Relaxed structures: Fm-3m Ir(100) on Pm-3m TiRe(100)

5 cells of Ir(100) on 4 of TiRe(100), with [031] along [010]; the film is strained by +2.2% and +2.2% in the plane and −1.6% along its normal. The learned potential PET-MAD placed the film on the substrate, for up to three pairs of terminations. DFT then relaxed up to 6 Å on each side of the interface, with the rest of the substrate held and the rest of the film rigid, and the same atoms of each slab alone.

The interface (Ir35Re16Ti16), relaxed in r2SCAN+rVV10:
67
Lattice="6.1938 0 0 0 6.1938 0 0 0 38.4" pbc="T T F"
Ti 0.002 0.001 7.173
Ti 3.099 0.001 7.173
Ti 0.002 3.098 7.173
Ti 3.099 3.098 7.173
Re 1.549 1.548 8.535
Re 4.646 1.548 8.535
Re 1.549 4.645 8.535
Re 4.646 4.645 8.535
Ti 0.002 0.004 10.177
Ti 3.099 0.004 10.177
Ti 0.002 3.101 10.177
Ti 3.099 3.101 10.177
Re 1.549 1.549 11.703
Re 4.646 1.549 11.703
Re 1.549 4.646 11.703
Re 4.646 4.646 11.703
Ti 3.095 0 13.225
Ti 3.103 3.096 13.249
Ti 0.004 3.096 13.259
Ti 0.001 6.185 13.252
Re 1.517 1.564 14.813
Re 4.677 1.558 14.812
Re 1.547 4.605 14.82
Re 4.669 4.63 14.823
Ti 3.051 0.046 16.164
Ti 3.149 3.044 16.316
Ti 0.039 6.149 16.341
Ti 0.011 3.098 16.452
Re 4.624 1.317 17.889
Re 1.874 4.591 17.932
Re 4.37 4.938 17.877
Re 1.52 1.481 18.023
Ir 3.236 0.612 19.938
Ir 0.795 5.646 19.942
Ir 5.821 1.887 20.002
Ir 2.063 3.094 20.018
Ir 4.545 4.295 20.186
Ir 5.17 0.026 21.869
Ir 1.45 1.224 21.911
Ir 3.887 2.414 21.878
Ir 0.25 3.714 21.882
Ir 2.645 4.979 21.867
Ir 4.533 4.331 23.728
Ir 3.302 0.608 23.791
Ir 5.773 1.855 23.767
Ir 2.067 3.089 23.777
Ir 0.819 5.567 23.778
Ir 1.44 1.234 25.648
Ir 3.917 2.472 25.648
Ir 0.201 3.711 25.648
Ir 2.679 4.95 25.648
Ir 5.156 6.189 25.648
Ir 3.299 0.614 27.55
Ir 5.776 1.853 27.55
Ir 2.06 3.092 27.55
Ir 4.538 4.331 27.55
Ir 0.821 5.569 27.55
Ir 1.443 1.232 29.451
Ir 3.921 2.47 29.451
Ir 0.204 3.709 29.451
Ir 2.682 4.948 29.451
Ir 5.159 6.187 29.451
Ir 3.305 0.611 31.228
Ir 5.782 1.85 31.228
Ir 2.066 3.089 31.228
Ir 4.543 4.328 31.228
Ir 0.827 5.566 31.228

The strained slab of Fm-3m Ir(100) alone (Ir35), relaxed in r2SCAN+rVV10:
35
Lattice="6.1938 0 0 0 6.1938 0 0 0 25.6" pbc="T T F"
Ir 3.307 0.603 7.242
Ir 5.785 1.842 7.242
Ir 2.069 3.081 7.242
Ir 4.546 4.32 7.242
Ir 0.83 5.558 7.242
Ir 1.45 1.223 9.011
Ir 3.927 2.461 9.01
Ir 0.211 3.7 9.01
Ir 2.689 4.939 9.01
Ir 5.166 6.178 9.01
Ir 3.308 0.603 10.915
Ir 5.785 1.842 10.915
Ir 2.069 3.081 10.915
Ir 4.547 4.32 10.915
Ir 0.83 5.558 10.915
Ir 1.449 1.223 12.799
Ir 3.927 2.462 12.799
Ir 0.21 3.7 12.799
Ir 2.688 4.939 12.799
Ir 5.165 6.178 12.799
Ir 3.308 0.604 14.701
Ir 5.785 1.842 14.701
Ir 2.069 3.081 14.701
Ir 4.547 4.32 14.701
Ir 0.83 5.559 14.701
Ir 1.452 1.221 16.602
Ir 3.93 2.46 16.602
Ir 0.213 3.699 16.602
Ir 2.691 4.937 16.602
Ir 5.168 6.176 16.602
Ir 3.314 0.601 18.379
Ir 5.791 1.839 18.379
Ir 2.075 3.078 18.379
Ir 4.553 4.317 18.379
Ir 0.836 5.556 18.379

The interface (Ir35Re16Ti16), relaxed in r2SCAN+rVV10:
67
Lattice="6.1938 0 0 0 6.1938 0 0 0 38.4" pbc="T T F"
Re 1.552 1.552 7.269
Re 4.649 1.552 7.269
Re 1.552 4.649 7.269
Re 4.649 4.649 7.269
Ti 0.001 0.002 8.64
Ti 3.098 0.002 8.64
Ti 0.001 3.099 8.64
Ti 3.098 3.099 8.64
Re 1.547 1.55 10.181
Re 4.644 1.55 10.181
Re 1.547 4.647 10.181
Re 4.644 4.647 10.181
Ti 3.095 0.002 11.735
Ti 6.192 0.002 11.735
Ti 3.095 3.099 11.735
Ti 6.192 3.099 11.735
Re 1.547 1.55 13.259
Re 4.644 1.55 13.262
Re 1.547 4.647 13.262
Re 4.644 4.647 13.261
Ti 3.114 0.031 14.816
Ti 3.067 3.117 14.816
Ti 6.175 3.07 14.817
Ti 0.028 6.178 14.816
Re 4.645 1.55 16.321
Re 1.547 4.647 16.321
Re 4.645 4.647 16.347
Re 1.547 1.551 16.406
Ti 3.266 0.172 17.901
Ti 6.021 2.928 17.908
Ti 2.926 3.27 17.904
Ti 0.17 6.025 17.904
Ir 1.551 1.557 19.543
Ir 5.242 0.352 19.997
Ir 4.057 2.772 19.999
Ir 0.343 4.065 19.995
Ir 2.764 5.25 20.001
Ir 3.347 0.944 21.798
Ir 5.952 2.179 21.799
Ir 2.169 3.355 21.799
Ir 4.651 4.658 21.767
Ir 0.935 5.961 21.798
Ir 5.26 0.323 23.668
Ir 1.553 1.561 23.697
Ir 4.039 2.8 23.668
Ir 0.314 4.047 23.669
Ir 2.792 5.269 23.667
Ir 3.411 0.942 25.555
Ir 5.888 2.181 25.555
Ir 2.172 3.419 25.555
Ir 4.65 4.658 25.555
Ir 0.933 5.897 25.555
Ir 5.27 0.323 27.457
Ir 1.554 1.561 27.457
Ir 4.031 2.8 27.457
Ir 0.315 4.039 27.457
Ir 2.792 5.278 27.457
Ir 3.414 0.94 29.358
Ir 5.891 2.179 29.358
Ir 2.175 3.418 29.358
Ir 4.653 4.656 29.358
Ir 0.936 5.895 29.358
Ir 5.276 0.32 31.135
Ir 1.559 1.558 31.135
Ir 4.037 2.797 31.135
Ir 0.321 4.036 31.135
Ir 2.798 5.275 31.135
